Relaxed structures: amorphous SiO2/HfO2 with an oxide layer of 75% Te and 25% Ti

Each slab has the added oxide between SiO2 below and HfO2 above. Learned potentials melted, quenched and relaxed it. DFT then relaxed only its middle, for up to 12 steps.

A slab (Hf24O112Si24Te6Ti2), relaxed in r2SCAN:
168
Lattice="10.5 0 0 0 10.5 0 0 0 30" pbc="T T F"
O 7.074 5.351 5.442
O 8.519 3.264 5.513
O 4.987 6.878 5.602
O 9.658 9.838 5.633
O 0.181 1.954 5.781
O 0.359 4.674 5.793
O 10.15 7.222 5.804
O 5.812 2.971 5.88
O 3.707 4.437 5.917
O 2.232 6.563 5.872
O 7.643 7.976 5.882
Si 7.146 3.866 6.11
Si 6.57 6.749 6.092
Si 9.993 3.36 6.204
Si 3.713 6.039 6.264
Si 9.18 8.419 6.309
Si 0.029 0.477 6.433
Si 0.732 6.16 6.373
O 3.584 1.677 6.525
Si 4.358 3.107 6.614
O 1.559 10.446 6.641
Si 2.772 0.63 7.483
O 7.267 3.893 7.735
O 6.54 6.491 7.681
O 9.819 3.483 7.816
O 9.779 0.637 7.877
O 3.912 6.239 7.868
O 9.44 8.628 7.928
O 0.684 6.24 8.003
O 3.672 9.899 8.085
O 4.418 3.445 8.184
O 2.139 1.494 8.711
Si 8.556 4.02 8.69
Si 5.299 6.483 8.692
O 8.817 5.601 9.013
Si 9.726 9.904 8.954
O 6.335 2.069 9.346
Si 10.318 6.202 9.367
O 5.248 7.915 9.357
Si 4.349 9.249 9.412
Si 5.392 3.469 9.521
O 8.141 10.303 9.469
O 5.634 5.136 9.611
Si 6.805 0.619 9.999
O 5.395 10.322 9.955
O 0.355 10.42 9.977
O 8.442 3.194 10.076
Si 1.402 1.219 10.155
O 10.207 7.653 10.16
O 0.648 5.219 10.365
O 3.122 8.782 10.354
O 0.974 2.682 10.778
O 4.982 3.197 11.071
O 2.31 0.525 11.28
Si 1.326 4.175 11.392
O 7.099 0.601 11.602
O 2.891 4.324 11.665
Si 10.245 8.139 11.741
Si 2.546 9.473 11.69
O 9.159 9.315 11.943
Te 8.706 3.313 12.017
O 1.218 8.667 12.144
O 9.424 1.501 12.217
Si 8.438 0.198 12.416
Si 4.066 3.441 12.387
O 9.844 6.806 12.57
O 7.121 3.158 12.811
O 3.703 9.466 12.815
O 3.578 1.985 12.9
O 0.73 4.569 12.88
Te 4.537 0.481 13.733
Si 0.025 5.819 13.667
O 4.512 4.154 13.819
O 8.032 0.036 13.952
O 9.312 5.098 14.522
O 0.908 6.736 14.665
O 3.077 0.254 14.92
O 6.647 7.748 15.212
Si 4.381 3.457 15.316
O 9.172 8.389 15.316
Ti 7.563 9.414 15.303
O 5.421 2.186 15.419
O 2.857 2.827 15.443
O 5.763 10.166 15.402
Te 9.31 3.586 15.743
Te 10.427 7.418 16.291
Te 2.41 1.307 16.487
O 0.36 4.088 16.63
O 4.476 4.338 16.643
Te 5.587 7.01 16.552
O 7.874 4.24 16.689
Ti 5.931 0.914 16.804
O 0.856 8.935 16.78
O 4.374 8.369 16.927
O 7.683 10.316 16.88
O 4.093 0.792 17.301
O 6.645 7.518 18.063
O 6.334 2.281 18.156
O 2.381 2.665 18.209
O 9.435 2.714 18.482
O 9.437 7.982 18.456
O 2.203 0.048 18.595
Hf 4.076 4.091 18.649
O 2.39 5.232 18.579
O 5.902 10.24 18.626
O 5.927 5.018 18.715
O 9.431 5.234 18.678
O 2.341 8.042 18.723
Hf 3.932 9.325 18.682
O 9.485 10.481 18.738
Hf 7.735 3.931 18.804
Hf 0.617 4.017 18.762
Hf 7.806 9.283 18.837
Hf 0.628 9.193 18.96
Hf 5.956 1.321 20.037
O 4.256 2.556 19.996
O 4.448 7.806 19.953
Hf 2.433 1.427 20.08
Hf 9.451 1.438 20.101
Hf 2.425 6.609 20.105
Hf 6.021 6.558 20.082
Hf 9.404 6.641 20.109
O 0.741 2.586 20.242
O 7.636 2.544 20.326
O 7.657 7.827 20.317
O 0.597 7.782 20.425
O 4.105 0.049 20.484
O 7.66 0.024 20.508
O 0.715 5.271 20.509
O 4.131 5.299 20.502
O 7.713 5.251 20.537
O 0.715 0.061 20.594
O 2.429 1.182 22.202
O 5.934 1.179 22.201
O 9.431 1.182 22.205
O 2.428 6.433 22.203
O 5.933 6.429 22.199
O 9.434 6.43 22.199
O 2.432 3.903 22.398
O 5.932 3.902 22.392
O 9.432 3.902 22.4
O 2.431 9.155 22.401
O 5.933 9.151 22.395
O 9.431 9.153 22.395
Hf 0.682 5.018 22.687
Hf 4.182 5.017 22.683
Hf 7.682 5.016 22.681
Hf 0.68 10.269 22.687
Hf 4.182 10.267 22.684
Hf 7.682 10.268 22.686
Hf 2.432 2.43 23.787
Hf 5.931 2.431 23.785
Hf 9.431 2.431 23.791
Hf 2.43 7.681 23.788
Hf 5.932 7.679 23.785
Hf 9.431 7.68 23.785
O 0.681 1.136 24.162
O 4.181 1.134 24.156
O 7.682 1.136 24.161
O 0.682 3.579 24.215
O 4.183 3.576 24.21
O 7.678 3.579 24.212
O 0.679 6.386 24.162
O 4.184 6.383 24.157
O 7.683 6.385 24.154
O 0.679 8.829 24.213
O 4.182 8.826 24.211
O 7.68 8.827 24.212

A slab (Hf24O112Si24Te6Ti2), relaxed in r2SCAN:
168
Lattice="10.5 0 0 0 10.5 0 0 0 30" pbc="T T F"
O 1.726 0.815 5.426
O 8.563 4.352 5.479
O 9.904 9.843 5.547
O 4.494 1.259 5.625
O 8.873 7.211 5.559
O 7.326 1.817 5.75
O 9.898 2.016 5.784
O 2.766 3.223 5.807
O 5.592 3.574 6.031
Si 0.227 0.651 6.088
Si 2.967 1.622 6.118
Si 8.208 5.837 6.135
O 6.58 5.995 6.088
Si 8.563 2.838 6.165
Si 5.797 2.002 6.293
O 1.761 5.754 6.312
Si 9.53 8.482 6.375
Si 2.728 4.519 6.761
Si 5.654 4.928 6.896
O 0.451 7.987 6.929
O 4.114 5.325 7.022
Si 1.43 6.865 7.463
O 8.553 8.902 7.588
O 0.432 0.506 7.704
O 2.876 1.287 7.712
O 8.64 5.703 7.706
O 8.455 3.114 7.779
O 5.712 1.647 7.864
O 2.737 7.598 8.093
O 2.188 3.916 8.176
O 6.353 4.644 8.343
Si 7.969 4.474 8.553
Si 1.719 0.686 8.687
O 0.811 6.047 8.715
O 6.681 10.021 9.006
Si 8.082 9.222 9.085
Si 5.896 0.908 9.278
O 2.24 9.794 9.297
Si 1.47 4.732 9.405
Si 2.987 8.394 9.441
O 4.587 8.311 9.775
O 8.073 7.838 9.946
O 9.115 10.171 9.854
O 1.542 1.613 10.013
O 4.521 0.569 10.103
O 8.258 4.345 10.107
O 0.274 4.013 10.163
O 6.649 1.9 10.33
O 9.401 1.866 10.568
O 2.535 5.091 10.597
O 2.258 7.669 10.694
Si 9.408 3.422 10.778
Si 5.015 8.046 11.34
Si 9.214 0.32 11.369
Si 2.843 6.396 11.525
Si 1.388 1.41 11.627
Si 8.074 7.926 11.587
Si 4.228 0.316 11.692
O 4.462 6.547 11.667
O 6.499 8.079 11.867
O 0.238 0.349 12.033
Si 6.71 1.855 11.956
O 8.869 9.234 12.123
O 4.254 9.259 12.116
O 2.809 0.866 12.173
O 8.005 1.003 12.4
O 9.246 3.646 12.378
O 8.667 6.631 12.379
O 5.367 1.127 12.512
O 1.203 2.766 12.533
O 6.595 3.395 12.563
Te 0.145 6.803 12.788
O 2.257 6.515 13.016
Si 0.029 3.533 13.348
Te 4.994 4.119 13.336
O 0.338 5.105 13.609
O 5.695 5.626 14.194
O 10.326 7.599 14.456
O 6.708 9.309 14.462
O 10.213 2.848 14.798
O 5.125 2.97 14.762
Te 8.372 9.91 15.004
Te 1.955 9.626 15.234
O 3.77 9.242 15.312
Te 8.61 3.586 15.79
O 9.55 5.21 15.888
O 7.477 0.613 16.085
Ti 5.552 5.92 16.078
Hf 5.52 9.821 16.113
O 1.808 0.634 16.311
Hf 9.959 7.069 16.401
O 4.733 1.112 16.469
O 4.206 4.819 16.454
O 6.953 4.807 16.467
O 5.887 7.731 16.455
O 1.414 8.233 16.451
O 8.594 8.579 16.518
Ti 4.735 2.873 16.65
O 8.775 3.309 17.679
O 3.312 2.737 17.932
O 5.903 3.028 18.118
O 8.404 6.33 18.109
O 0.429 6.703 18.119
O 5.991 9.678 18.127
O 3.236 9.737 18.197
O 5.841 6.176 18.347
Hf 7.019 7.926 18.332
Hf 1.983 0.952 18.395
O 0.859 2.726 18.365
Te 2.065 4.49 18.422
O 2.992 6.415 18.436
O 0.613 9.867 18.399
Hf 7.225 4.591 18.583
Hf 1.969 8.173 18.64
O 8.753 1.14 19.552
O 8.663 8.318 19.58
Hf 9.843 2.754 19.695
Hf 9.771 6.428 19.743
Hf 4.669 9.877 19.731
Hf 4.731 2.659 19.788
O 3.411 4.403 19.836
Hf 4.471 6.358 19.842
Hf 9.782 10.002 19.849
O 3.421 1.08 19.869
O 8.738 4.543 19.959
O 0.797 4.767 20.012
O 3.478 8.154 20.121
O 5.997 8.003 20.151
O 0.738 1.095 20.27
O 5.895 1.06 20.281
O 5.962 4.506 20.26
O 0.693 8.014 20.276
O 4.826 2.825 21.885
O 10.076 2.824 21.879
O 4.824 6.327 21.886
O 10.075 6.326 21.881
O 4.823 9.825 21.886
O 10.074 9.824 21.88
O 2.105 2.825 22.079
O 7.354 2.826 22.083
O 2.103 6.325 22.079
O 7.351 6.328 22.083
O 2.102 9.826 22.08
O 7.351 9.826 22.083
Hf 0.991 1.076 22.363
Hf 6.24 1.077 22.371
Hf 0.992 4.574 22.364
Hf 6.242 4.576 22.369
Hf 0.99 8.075 22.364
Hf 6.238 8.077 22.373
Hf 3.577 2.824 23.47
Hf 8.829 2.825 23.467
Hf 3.575 6.324 23.47
Hf 8.828 6.326 23.467
Hf 3.574 9.825 23.47
Hf 8.827 9.825 23.467
O 4.871 1.075 23.843
O 10.122 1.076 23.835
O 4.872 4.575 23.84
O 10.123 4.573 23.835
O 4.87 8.075 23.845
O 10.122 8.076 23.838
O 2.43 1.076 23.893
O 7.682 1.077 23.896
O 2.431 4.575 23.894
O 7.683 4.578 23.895
O 2.429 8.075 23.892
O 7.683 8.078 23.896

A slab (Hf24O112Si24Te6Ti2), relaxed in r2SCAN:
168
Lattice="10.5 0 0 0 10.5 0 0 0 30" pbc="T T F"
O 9.453 1.031 5.435
O 2.692 1.472 5.448
O 0.976 9.902 5.427
O 9.105 8.671 5.634
O 3.424 9.337 5.62
O 3.265 4.152 5.67
O 4.354 6.725 5.693
O 8.498 3.562 5.817
Si 9.963 10.041 5.947
Si 2.359 10.477 6.042
O 0.69 3.065 6.066
O 5.934 4.643 6.105
Si 9.647 2.476 6.23
Si 2.338 2.895 6.198
O 8.193 6.123 6.161
Si 4.397 5.188 6.308
Si 4.208 8.184 6.44
Si 7.524 4.675 6.545
O 5.645 8.907 6.719
Si 8.807 7.499 6.767
O 10.143 7.243 7.63
O 9.979 10.101 7.569
O 2.252 0.192 7.674
O 9.347 2.107 7.793
O 2.799 2.696 7.754
O 3.351 7.867 7.793
O 7.481 0.161 7.921
O 3.961 5.355 7.877
O 7.769 8.031 7.874
Si 6.704 9.219 7.904
O 7.533 4.379 8.132
Si 9.003 0.622 8.35
Si 2.952 1.328 8.619
Si 3.072 6.487 8.629
O 1.5 6.109 8.762
O 4.458 0.77 8.883
Si 0.049 6.674 9.038
O 9.648 5.389 9.444
O 6.012 9.358 9.387
Si 8.085 4.934 9.574
O 9.312 0.184 9.851
Si 5.588 0.326 9.975
O 2.098 1.252 10.03
O 0.002 7.951 10.014
O 6.792 1.416 10.208
O 7.373 6.261 10.206
O 3.6 6.575 10.151
O 8.015 3.703 10.61
Si 9.776 9.299 10.603
O 8.397 8.697 11.177
O 4.97 0.222 11.442
Si 1.452 0.704 11.446
Si 7.409 2.393 11.361
Si 7.791 7.211 11.492
O 0.45 9.92 11.495
Si 3.504 5.888 11.625
O 4.768 4.853 11.747
O 2.093 5.223 11.962
O 0.672 1.937 12.136
O 6.393 7.607 12.197
O 8.571 1.732 12.266
O 2.594 0.085 12.386
O 6.226 2.826 12.381
O 8.919 6.441 12.353
Te 0.04 5.237 12.45
O 3.823 7.069 12.698
Si 4.125 0.127 12.797
Si 5.582 4.182 12.971
Si 9.904 2.117 13.159
Si 5.162 7.795 13.187
O 9.844 3.744 13.493
O 6.845 5.097 13.524
O 4.702 9.299 13.523
O 4.265 1.268 13.908
O 0.546 6.061 14.081
O 4.641 4.028 14.263
O 9.945 1.259 14.512
O 2.02 2.968 14.696
O 5.612 7.24 14.657
O 8.315 7.101 14.931
Ti 3.771 2.639 15.083
Te 6.912 5.972 15.245
Te 0.063 7.323 15.524
Te 6.17 0.481 15.603
O 1.945 7.043 16.138
O 7.85 0.899 16.271
O 5.295 2.008 16.268
Ti 9.676 0.969 16.385
Te 1.503 3.919 16.416
Te 3.623 7.975 16.418
O 10.084 6.103 16.802
O 5.503 9.718 16.811
O 10.363 9.907 16.767
O 0.154 2.624 16.87
O 3.117 3.034 16.865
O 4.565 6.457 16.943
O 3.492 8.533 18.21
O 9.172 1.062 18.463
O 1.288 4.347 18.509
O 6.466 4.463 18.625
O 9.017 7.98 18.627
O 3.909 0.981 18.689
O 6.399 0.997 18.732
O 1.006 7.969 18.724
O 1.113 0.945 18.845
O 3.984 4.427 18.786
O 9.255 4.448 18.78
O 6.144 7.943 18.82
Hf 10.328 9.71 18.934
Hf 5.041 2.678 18.989
Hf 5.195 6.058 18.95
Hf 10.202 6.297 18.975
Hf 5.142 9.837 18.962
Hf 10.356 2.703 19.076
Hf 2.536 0.935 20.22
Hf 7.748 0.984 20.197
Hf 2.526 4.484 20.195
Hf 7.765 4.451 20.208
O 3.606 6.399 20.187
Hf 2.401 8.032 20.186
Hf 7.67 7.996 20.183
O 3.652 9.646 20.421
O 8.866 9.774 20.36
O 3.624 2.7 20.477
O 8.876 2.661 20.49
O 8.819 6.266 20.456
O 6.321 2.748 20.627
O 1.077 6.143 20.586
O 1.117 2.822 20.663
O 6.343 6.141 20.665
O 1.08 9.685 20.661
O 6.363 9.761 20.653
O 2.239 0.974 22.323
O 7.49 0.973 22.325
O 2.239 4.468 22.321
O 7.488 4.47 22.326
O 2.237 7.973 22.318
O 7.487 7.971 22.324
O 4.961 0.969 22.513
O 10.211 0.976 22.519
O 4.96 4.466 22.518
O 10.209 4.472 22.517
O 4.959 7.967 22.515
O 10.21 7.973 22.519
Hf 0.829 2.724 22.807
Hf 6.079 2.718 22.806
Hf 0.824 6.222 22.802
Hf 6.075 6.217 22.806
Hf 0.825 9.724 22.805
Hf 6.076 9.719 22.805
Hf 3.493 0.967 23.906
Hf 8.742 0.973 23.91
Hf 3.49 4.465 23.907
Hf 8.741 4.47 23.91
Hf 3.488 7.967 23.904
Hf 8.738 7.971 23.909
O 2.198 2.722 24.282
O 4.64 2.714 24.331
O 7.447 2.721 24.282
O 9.89 2.724 24.335
O 2.194 6.223 24.274
O 4.635 6.216 24.33
O 7.443 6.224 24.281
O 9.886 6.22 24.331
O 2.195 9.719 24.278
O 4.637 9.718 24.328
O 7.445 9.721 24.281
O 9.886 9.723 24.33

A slab (Hf24O112Si24Te6Ti2), relaxed in r2SCAN:
168
Lattice="10.5 0 0 0 10.5 0 0 0 30" pbc="T T F"
O 9.097 1.572 5.279
O 8.231 4.339 5.368
O 7.171 6.848 5.369
O 8.261 9.441 5.425
O 0.413 10.182 5.668
Si 9.341 0.075 5.93
O 5.529 4.785 6.04
Si 7.1 5.345 6.05
O 3.192 10.084 6.02
Si 8.939 3.014 6.071
Si 7.196 8.347 6.057
O 5.653 8.899 6.075
O 5.599 0.946 6.253
O 2.897 3.779 6.492
O 10.487 3.394 6.582
Si 4.717 10.113 6.64
Si 1.708 10.411 6.652
O 1.726 1.472 7.091
O 7.702 2.66 7.095
Si 4.393 4.19 7.098
Si 1.526 3.075 7.156
Si 6.295 1.896 7.392
O 1.668 6.671 7.363
O 9.164 0.213 7.548
O 7.541 5.536 7.609
O 7.702 8.119 7.586
O 5.116 2.912 7.794
O 1.435 9.415 7.908
O 4.487 10.1 8.249
O 4.138 5.215 8.331
Si 1.596 7.855 8.313
O 6.744 0.899 8.583
Si 7.386 6.855 8.553
O 1.603 3.578 8.689
Si 8.28 0.438 8.868
O 5.848 6.997 9.052
O 3.455 7.845 9.085
Si 4.375 6.445 9.296
O 9.24 1.505 9.614
Si 4.135 9.335 9.624
O 0.7 7.843 9.673
O 8.315 6.671 9.838
O 8.01 9.755 9.964
Si 1.597 3.959 10.24
O 5.446 9.194 10.533
O 1.293 5.504 10.625
O 2.933 9.847 10.565
O 4.128 6.022 10.825
Si 9.479 2.395 10.914
O 0.406 3.118 10.901
O 3.045 3.636 10.903
O 8.255 3.422 10.957
Si 0.794 6.975 11.014
O 5.735 4.029 11.101
Si 6.928 9.485 11.159
Si 4.248 4.533 11.501
Si 8.319 6.822 11.452
O 9.896 6.917 11.847
Si 7.13 4.019 11.934
O 7.478 8.132 11.889
Si 2.179 9.368 11.942
O 1.901 7.741 11.964
O 0.706 10.055 11.959
O 6.787 0.179 12.236
O 7.662 5.546 12.212
O 9.508 1.536 12.291
O 4.397 1.861 12.651
Si 0.284 0.776 12.939
O 4.156 4.679 13.106
O 1.568 1.699 13.206
O 3.016 9.84 13.233
Ti 5.952 1.441 13.334
O 6.924 3.107 13.261
Ti 3.183 1.073 13.88
O 10.201 0.201 14.361
O 6.129 6.015 14.411
Si 4.608 5.439 14.473
Te 1.764 6.452 14.54
O 3.648 6.783 14.477
O 5.212 0.731 14.82
O 1.157 8.141 14.957
Te 8.561 0.702 15.166
Te 7.734 5.759 15.416
O 2.834 1.329 15.61
O 4.393 4.488 15.74
O 8.326 9.602 15.991
O 1.852 6.063 16.36
O 9.308 1.76 16.5
O 7.117 4.41 16.533
O 7.495 7.242 16.451
Hf 4.125 0.32 16.848
O 3.07 9.177 16.94
Hf 1.369 8.216 17.08
Te 1.795 3.604 17.3
Hf 5.334 4.22 17.548
O 10.076 7.084 17.457
O 5.728 9.854 17.518
O 4.915 2.113 17.636
O 0.093 9.695 17.552
Hf 8.715 8.577 17.759
Te 5.293 7.903 17.97
O 1.39 1.953 18.166
Hf 10.043 1.114 18.317
O 0.501 4.466 18.305
O 5.345 5.93 18.321
O 3.199 4.063 18.494
O 7.052 7.848 18.844
O 8.379 10.389 18.798
O 1.88 7.352 18.893
O 3.577 0.506 19.077
O 6.385 3.392 19.189
Hf 0.154 6.216 19.294
Te 5.388 1.54 19.456
O 9.062 2.32 19.672
O 4.511 8.233 19.664
O 9.51 7.91 19.781
O 9.045 5.377 20.098
O 0.116 0.311 20.174
Hf 2.117 0.488 20.521
O 4.326 2.502 20.645
Hf 7.841 3.826 20.561
Hf 3.021 7.319 20.625
Hf 8.519 0.443 20.734
Hf 2.982 4.038 20.695
Hf 7.842 7.297 20.669
O 4.045 5.62 20.845
O 1.484 5.678 20.94
O 7.14 1.954 21.23
O 1.722 2.319 21.185
O 6.863 5.589 21.204
O 2.017 9.097 21.18
O 7.345 9.234 21.182
O 2.951 0.392 22.797
O 8.203 0.399 22.803
O 2.953 3.896 22.798
O 8.203 3.889 22.803
O 2.952 7.394 22.802
O 8.202 7.394 22.802
O 0.424 0.393 22.992
O 5.675 0.395 22.992
O 0.425 3.895 22.994
O 5.675 3.893 22.996
O 0.424 7.394 22.996
O 5.676 7.393 22.997
Hf 1.539 2.144 23.278
Hf 6.792 2.144 23.288
Hf 1.54 5.645 23.284
Hf 6.789 5.643 23.286
Hf 1.54 9.144 23.282
Hf 6.79 9.145 23.284
Hf 4.203 0.392 24.382
Hf 9.455 0.393 24.387
Hf 4.203 3.892 24.384
Hf 9.455 3.893 24.387
Hf 4.204 7.392 24.386
Hf 9.454 7.393 24.386
O 0.103 2.143 24.807
O 2.909 2.144 24.752
O 5.35 2.141 24.811
O 8.16 2.147 24.766
O 0.101 5.643 24.81
O 2.909 5.644 24.759
O 5.351 5.642 24.81
O 8.16 5.645 24.759
O 0.101 9.144 24.81
O 2.909 9.148 24.757
O 5.35 9.143 24.808
O 8.16 9.147 24.757

A slab (Hf24O112Si24Te6Ti2), relaxed in r2SCAN:
168
Lattice="10.5 0 0 0 10.5 0 0 0 30" pbc="T T F"
O 8.393 4.509 5.206
O 8.244 7.063 5.196
O 7.973 9.884 5.28
O 0.347 5.81 5.417
O 7.394 2.097 5.548
O 5.726 4.216 5.681
O 3.001 4.612 5.71
Si 9.213 5.822 5.732
O 9.852 1.128 5.884
Si 7.237 3.66 5.985
Si 8.273 8.459 6.037
Si 8.248 0.815 6.057
O 0.649 3.451 6.128
Si 1.443 4.853 6.22
O 4.195 2.248 6.317
Si 4.308 3.884 6.404
O 9.821 8.393 6.474
Si 0.405 1.994 6.764
O 1.873 1.411 7.015
O 1.326 9.439 7.284
Si 3.43 1.327 7.405
O 9.158 5.789 7.359
O 7.431 8.527 7.453
O 3.8 10.243 7.509
O 7.784 0.582 7.61
O 7.485 3.846 7.597
O 1.698 5.361 7.751
Si 0.031 8.687 7.877
O 4.382 4.26 8.008
O 3.086 7.684 8.071
Si 2.68 9.255 8.132
O 10.147 2.132 8.16
Si 8.338 4.94 8.455
Si 7.905 9.722 8.491
Si 1.965 6.646 8.69
O 0.535 7.417 8.747
O 9.495 9.501 8.821
O 3.798 1.893 8.877
Si 3.458 3.446 9.197
Si 0.125 3.056 9.4
O 1.766 3.401 9.396
O 9.575 4.287 9.355
O 7.519 5.868 9.49
O 2.369 9.646 9.703
O 7.02 10.032 9.774
O 2.559 6.118 10.104
O 4.19 3.699 10.599
O 10.263 2.22 10.742
Si 6.88 0.385 11.138
O 6.093 1.81 11.113
Si 7.362 5.848 11.128
O 0.192 10.118 11.134
Si 1.715 9.506 11.207
O 6.597 4.432 11.396
Si 5.489 3.282 11.487
O 6.494 7.151 11.613
O 3.992 7.87 11.604
Si 9.96 0.924 11.686
Si 2.665 6.715 11.666
O 1.569 7.963 11.671
O 8.352 0.674 11.764
O 8.726 5.852 11.939
O 5.961 9.818 11.968
Si 5.439 8.243 12.156
O 1.226 5.731 12.328
O 2.425 10.366 12.379
Te 1.179 3.832 12.546
O 3.667 5.681 12.61
O 4.912 3.306 13.007
O 0.143 1.426 13.118
O 10.244 4.047 13.65
Si 3.911 4.441 13.623
Hf 9.716 6.084 13.668
O 5.435 8.401 13.841
O 8.78 7.885 13.876
O 2.483 3.712 13.963
Te 1.443 0.384 14.181
O 0.178 9.57 14.307
Te 5.794 10.207 14.567
O 7.646 10.262 14.72
O 0.776 6.884 14.792
O 4.52 4.918 15.043
O 8.624 5.48 15.205
Ti 8.945 8.928 15.237
Te 5.816 6.3 15.391
O 0.974 0.921 16.126
O 7.896 7.859 16.333
O 5.495 9.738 16.307
O 4.568 7.198 16.414
Te 1.251 7.284 16.543
O 10.378 8.601 16.835
O 6.414 5.43 16.981
O 2.66 9.411 16.976
Hf 8.416 6.034 17.075
O 0.034 5.974 17.239
Si 1.974 0.379 17.28
O 3.251 1.322 17.533
Te 8.305 1.841 17.616
O 6.434 1.863 17.594
O 8.746 0.009 17.653
Hf 4.496 8.814 17.8
O 4.41 3.906 18.487
O 8.853 4.585 18.532
O 3.418 7.212 18.645
O 1.077 0.17 18.662
Hf 4.665 2.003 18.759
Hf 4.915 5.742 18.833
O 5.925 7.68 18.796
Hf 9.754 9.155 18.864
O 8.788 7.298 18.965
O 1.27 4.292 19.149
O 5.132 10.314 19.106
O 0.841 7.629 19.286
Hf 10.471 5.759 19.363
O 8.418 2.113 19.476
O 6.683 5.391 19.744
O 7.875 9.528 20.061
O 2.978 2.003 20.195
Hf 7.921 3.944 20.291
Hf 7.159 7.51 20.346
O 5.782 1.896 20.525
Hf 2.612 7.32 20.489
Ti 6.301 10.496 20.533
Hf 1.725 0.383 20.586
O 2.831 9.267 20.63
O 4.146 5.875 20.712
O 10.444 9.74 20.705
Hf 1.835 3.581 20.834
O 9.322 5.217 20.971
O 0.589 2.054 21.208
O 1.276 5.881 21.219
O 5.773 8.91 21.371
O 6.601 6.428 21.981
O 8.828 7.575 22.013
O 8.29 3.295 22.247
O 3.208 3.879 22.424
O 5.839 0.498 22.534
O 5.736 3.945 22.543
O 3.275 7.349 22.549
Hf 9.633 9.41 22.499
O 3.225 0.5 22.584
O 8.546 0.602 22.562
O 0.454 3.972 22.767
Hf 10.284 5.969 22.75
Hf 4.715 2.226 22.92
Hf 9.883 2.171 23.027
Hf 4.822 5.76 22.95
O 0.526 0.314 23.092
O 0.547 7.917 23.297
Hf 4.622 9.439 23.263
Hf 7.397 7.181 23.622
O 5.421 7.708 23.752
Hf 7.308 3.873 23.945
O 8.7 5.605 23.958
Hf 7.176 0.56 24.098
Hf 2.002 3.975 24.07
O 8.136 9.081 24.061
Hf 2.101 0.696 24.231
Hf 2.242 7.322 24.207
O 6.069 2.312 24.428
O 6.27 5.547 24.448
O 3.349 2.296 24.46
O 3.427 5.588 24.469
O 0.972 5.731 24.511
O 8.544 2.229 24.58
O 0.871 2.305 24.632
O 2.803 9.277 24.655
O 5.559 10.117 24.838
